Relaxed crystal structures

CoPt3O6 (Cmmm), relaxed in r2SCAN+U:
{"group": "Cmmm", "cell": {"a": 7.067, "b": 9.926, "c": 3.187}, "sites": [["Co", "2a", 0, 0, 0], ["Pt", "2b", 0.5, 0, 0], ["Pt", "4f", 0.25, 0.25, 0.5], ["O", "4j", 0, 0.148, 0.5], ["O", "8p", 0.2133, 0.3725, 0]]}
